Relaxed structures from a DFT study of the aqueous cleavage of the Ge-Ge bond of GeH2(GeH3)-GeH3 (a cluster model of germanium) by HF with HCl; 3 further explicit waters, its parts already together

They can include metastable forms and fragments. Learned potentials proposed many of the starting structures.

The reactants' complex (1 Cl, 1 F, 3 Ge, 16 H and 3 O atoms, singlet), relaxed in B3LYP-D4 in a continuum of water:
24
pbc="F F F"
Ge 1.673 1.51 -1.351
Ge 1.647 0.473 0.854
Ge 0.404 1.851 2.433
F -1.208 -0.559 -2.732
Cl -1.237 -3.8 0.126
O -1.848 -1.186 1.328
O 0.368 -2.187 -1.933
O -2.014 0.544 -0.423
H 0.29 2.107 -1.681
H 2.706 2.657 -1.383
H 2.043 0.498 -2.455
H 3.098 0.293 1.357
H 1.016 -0.934 0.773
H 1.192 3.137 2.759
H -0.956 2.265 1.831
H 0.134 1.1 3.755
H -1.096 -0.964 1.908
H -0.107 -2.746 -1.259
H -1.633 -2.096 0.905
H -1.897 -0.427 0.549
H 1.065 -1.724 -1.438
H -0.519 -1.255 -2.402
H -1.391 1.264 -0.226
H -1.732 0.18 -1.297

The products' complex (1 Cl, 1 F, 3 Ge, 16 H and 3 O atoms, singlet), relaxed in B3LYP-D4 in a continuum of water:
24
pbc="F F F"
Ge -2.16 -1.459 -1.791
Ge -0.333 -2.842 -0.962
Ge 2.332 0.287 -0.953
F -0.007 -2.241 0.75
Cl 0.37 3.962 0.925
O -1.661 1.753 0.219
O -0.661 0.054 1.808
O 1.362 1.456 2.421
H -1.608 -0.116 -2.297
H -3.152 -1.226 -0.641
H -2.848 -2.212 -2.942
H -0.662 -4.319 -0.689
H 1.045 -2.671 -1.618
H 0.804 0.441 -0.983
H 2.985 1.655 -0.692
H 2.816 -0.257 -2.31
H -1.529 1.498 -0.709
H -1.113 0.682 1.11
H -1.04 2.516 0.371
H 2.733 -0.694 0.16
H -0.4 -0.796 1.364
H 0.197 0.559 2.104
H 1.119 2.316 1.983
H 1.413 1.654 3.37

An intermediate (1 Cl, 1 F, 3 Ge, 16 H and 3 O atoms, singlet), relaxed in B3LYP-D4 in a continuum of water:
24
pbc="F F F"
Ge -2.377 -1.842 -1.298
Ge -0.001 -2.139 -1.786
Ge 2.099 -0.006 -0.894
F -0.389 -2.022 1.4
Cl 1.326 3.76 0.576
O -0.986 1.922 -0.398
O -0.873 0.307 1.789
O 1.175 1.708 2.908
H -2.567 -0.515 -0.559
H -2.821 -3.037 -0.446
H -3.102 -1.829 -2.653
H 0.806 -3.242 -1.097
H 0.501 -1.872 -3.213
H 1.842 1.192 -1.798
H 2.103 0.23 0.61
H 3.099 -1.033 -1.418
H -0.733 1.504 -1.235
H -0.961 0.82 0.943
H -0.235 2.528 -0.173
H 0.612 -0.763 -1.009
H -0.579 -1.029 1.555
H -0.135 0.764 2.272
H 1.265 2.407 2.211
H 0.93 2.189 3.714
